Relaxed surfaces of ScTi4N5 (R-3m)

Miller indices refer to the conventional cell with roughly a = 3.0 Å, c = 37.1 Å. A slab's termination, or an adsorbate's site, needn't be the most stable one. Unless it was free, the lattice is the bulk crystal's, which may come from another functional.

A (1 0 -1 10) slab (25 N, 5 Sc and 20 Ti atoms), relaxed in r2SCAN:
50
Lattice="3.0266 0 0 0 15.1266 0 0 0 23.5762" pbc="T T F"
Sc 1.513 4.5 7.435
N 0 6.157 7.412
N 0 2.901 7.467
N 0 9.124 7.475
N 0 12.114 7.528
N 0 15.063 7.506
Ti 1.513 7.649 7.596
Ti 1.513 1.418 7.663
Ti 1.513 10.618 7.677
Ti 1.513 13.596 7.687
Ti 0 2.952 9.634
N 1.513 4.439 9.609
Sc 0 6.008 9.628
N 1.513 7.628 9.569
Ti 0 9.152 9.645
N 1.513 1.469 9.661
N 1.513 10.624 9.669
Ti 0 12.09 9.699
N 1.513 13.606 9.679
Ti 0 15.123 9.672
Ti 1.513 1.493 11.748
N 0 2.985 11.758
Ti 1.513 4.471 11.823
N 0 5.964 11.802
Sc 1.513 7.557 11.788
N 0 9.149 11.774
Ti 1.513 10.643 11.753
N 0 12.129 11.818
Ti 1.513 13.621 11.828
N 0 15.12 11.788
N 1.513 1.507 13.898
Ti 0 3.024 13.877
N 1.513 4.49 13.907
Ti 0 5.961 13.932
Sc 0 9.105 13.948
Ti 0 12.162 13.942
N 1.513 13.645 13.916
Ti 0 15.117 13.904
N 1.513 7.486 14.007
N 1.513 10.675 13.967
Ti 1.513 1.518 15.89
Ti 1.513 4.495 15.899
Ti 1.513 13.696 15.913
N 0 2.999 16.048
Ti 1.513 7.465 15.981
N 0 0.051 16.07
N 0 5.99 16.101
Sc 1.513 10.614 16.141
N 0 12.213 16.11
N 0 8.956 16.164

A (10-17) slab (50 N, 10 Sc and 40 Ti atoms), relaxed in r2SCAN:
100
Lattice="6.0532 0 0 -1.5133 13.7798 0 0 0 26.644" pbc="T T F"
Sc 0.001 0.498 7.225
N 1.428 1.837 7.581
N 4.626 1.836 7.581
Ti 3.028 3.122 7.992
Ti 0 3.242 8.062
N 1.524 4.635 8.151
N 4.529 4.634 8.153
Ti 3.024 6.028 8.578
Ti 0.001 6.07 8.592
N 1.513 7.523 8.661
N 4.541 7.52 8.66
Ti 3.035 8.935 9.049
Ti -0.008 8.947 9.051
N 1.513 10.413 9.086
N 4.54 10.394 9.067
N 4.54 13.36 9.256
Ti 0.025 11.814 9.448
Ti 3.001 11.81 9.446
N 1.514 13.274 9.563
Sc 1.547 1.091 9.658
Sc 4.507 1.09 9.658
N 3.027 2.742 9.926
N 0 2.775 9.964
Ti 1.525 4.26 10.293
Ti 4.529 4.258 10.29
N 0 5.705 10.549
N 3.027 5.703 10.547
Ti 1.519 7.145 10.8
Ti 4.533 7.145 10.814
N -0.001 8.632 11.022
N 3.027 8.635 11.024
Ti 1.514 10.124 11.247
Ti 4.54 10.126 11.235
N -0.002 11.585 11.436
N 3.029 11.587 11.436
Ti 4.54 13.064 11.634
Ti 1.512 13.062 11.668
N 1.512 0.74 11.88
N 4.541 0.74 11.881
Sc 0 2.32 12.105
Sc 3.027 2.319 12.108
N 1.514 3.901 12.378
N 4.539 3.901 12.377
Ti 0.002 5.38 12.613
Ti 3.024 5.376 12.612
N 1.513 6.84 12.907
N 4.54 6.839 12.897
Ti 0.007 8.319 13.13
Ti 3.021 8.316 13.128
N 1.514 9.797 13.324
N 4.539 9.8 13.32
Ti -0.007 11.278 13.514
Ti 3.032 11.28 13.516
N 1.513 12.757 13.747
N 4.54 12.757 13.737
Ti 1.511 0.436 14.031
Ti 4.542 0.441 14.032
N -0.001 1.915 14.266
N 3.027 1.916 14.267
Sc 1.514 3.496 14.539
Sc 4.54 3.498 14.536
N 0.001 5.077 14.764
N 3.025 5.077 14.763
Ti 1.513 6.533 15.01
Ti 4.541 6.534 14.976
N 0.002 8.011 15.208
N 3.024 8.01 15.208
Ti 1.513 9.471 15.409
Ti 4.539 9.472 15.397
N 0.001 10.964 15.622
N 3.026 10.961 15.62
Ti 1.52 12.452 15.83
Ti 4.534 12.451 15.844
N 1.514 0.112 16.095
N 4.54 0.114 16.097
Ti -0.011 1.557 16.351
Ti 3.038 1.559 16.354
N 1.513 3.042 16.68
N 4.54 3.074 16.718
Sc -0.034 4.726 16.986
Sc 3.06 4.727 16.986
N 4.539 6.322 17.081
Ti -0.025 7.783 17.196
Ti 3.052 7.786 17.198
N 1.513 6.236 17.388
N 1.513 9.202 17.577
N 4.54 9.183 17.558
Ti 0.008 10.649 17.593
Ti 3.019 10.662 17.595
N 1.512 12.077 17.984
N 4.54 12.073 17.983
Ti -0.001 13.527 18.052
Ti 3.029 13.569 18.066
N -0.011 1.181 18.493
N 3.038 1.183 18.491
Ti 1.513 2.575 18.582
Ti 4.539 2.695 18.652
N 0.085 3.979 19.063
N 2.941 3.981 19.063
Sc 1.512 5.319 19.419
